Relaxed structures from a DFT study of the etch step HBr(g) → Br (on 1 Ta) + H (on 1 C) (HBr breaking its H-Br bond) on bare TaC(100)

They can include metastable forms and reference structures, such as a clean host or a free molecule. Learned potentials proposed many of the starting structures, and made any amorphous part.

A slab (BrC52HTa52), relaxed in r2SCAN+rVV10 with the first 52 atoms held:
106
Lattice="11.3545 0 0 0 11.3545 0 0 0 22.5" pbc="T T F"
C 0 0 6
Ta 2.184 0.437 6
C 4.367 0.873 6
Ta 6.551 1.31 6
C 8.734 1.747 6
Ta 10.918 2.184 6
C 1.747 2.62 6
Ta 3.93 3.057 6
C 6.114 3.494 6
Ta 8.298 3.93 6
C 10.481 4.367 6
Ta 1.31 4.804 6
C 3.494 5.241 6
Ta 5.677 5.677 6
C 7.861 6.114 6
Ta 10.044 6.551 6
C 0.873 6.987 6
Ta 3.057 7.424 6
C 5.241 7.861 6
Ta 7.424 8.298 6
C 9.608 8.734 6
Ta 0.437 9.171 6
C 2.62 9.608 6
Ta 4.804 10.044 6
C 6.987 10.481 6
Ta 9.171 10.918 6
Ta 0 0 8.227
C 2.184 0.437 8.227
Ta 4.367 0.873 8.227
C 6.551 1.31 8.227
Ta 8.734 1.747 8.227
C 10.918 2.184 8.227
Ta 1.747 2.62 8.227
C 3.93 3.057 8.227
Ta 6.114 3.494 8.227
C 8.298 3.93 8.227
Ta 10.481 4.367 8.227
C 1.31 4.804 8.227
Ta 3.494 5.241 8.227
C 5.677 5.677 8.227
Ta 7.861 6.114 8.227
C 10.044 6.551 8.227
Ta 0.873 6.987 8.227
C 3.057 7.424 8.227
Ta 5.241 7.861 8.227
C 7.424 8.298 8.227
Ta 9.608 8.734 8.227
C 0.437 9.171 8.227
Ta 2.62 9.608 8.227
C 4.804 10.044 8.227
Ta 6.987 10.481 8.227
C 9.171 10.918 8.227
Ta 2.185 0.43 10.394
Ta 6.549 1.31 10.396
Ta 10.918 2.183 10.405
Ta 3.935 3.055 10.396
Ta 8.292 3.927 10.393
Ta 1.302 4.838 10.411
Ta 5.674 5.676 10.388
Ta 10.084 6.56 10.41
Ta 3.016 7.416 10.411
Ta 7.432 8.304 10.402
Ta 0.444 9.138 10.433
Ta 4.804 10.049 10.407
Ta 9.169 10.922 10.397
C 4.365 0.875 10.47
C 8.734 1.748 10.47
C 1.747 2.626 10.467
C 6.114 3.497 10.471
C 10.477 4.367 10.471
C 3.495 5.239 10.471
C 7.867 6.116 10.47
C 0.872 6.988 10.486
C 5.235 7.859 10.469
C 9.609 8.737 10.472
C 2.623 9.606 10.471
C 6.986 10.483 10.468
C 0.003 11.348 10.466
Ta 11.344 0.08 12.525
Ta 4.37 0.893 12.541
Ta 8.72 1.75 12.541
Ta 1.754 2.636 12.533
Ta 6.118 3.496 12.541
Ta 10.461 4.343 12.543
Ta 3.521 5.232 12.541
Ta 7.855 6.104 12.535
Ta 5.258 7.852 12.536
Ta 9.533 8.73 12.534
Ta 2.694 9.624 12.534
Ta 6.968 10.491 12.541
C 2.185 0.437 12.709
C 6.553 1.312 12.721
C 10.917 2.194 12.742
C 3.931 3.054 12.721
C 8.295 3.935 12.717
C 1.314 4.79 12.701
C 5.675 5.677 12.716
C 10.03 6.553 12.681
Ta 0.891 6.886 12.703
C 3.068 7.426 12.681
C 7.421 8.297 12.733
C 4.809 10.045 12.738
C 9.173 10.924 12.712
C 0.429 9.211 12.785
H 0.453 9.045 13.887
Br 0.875 6.963 15.324
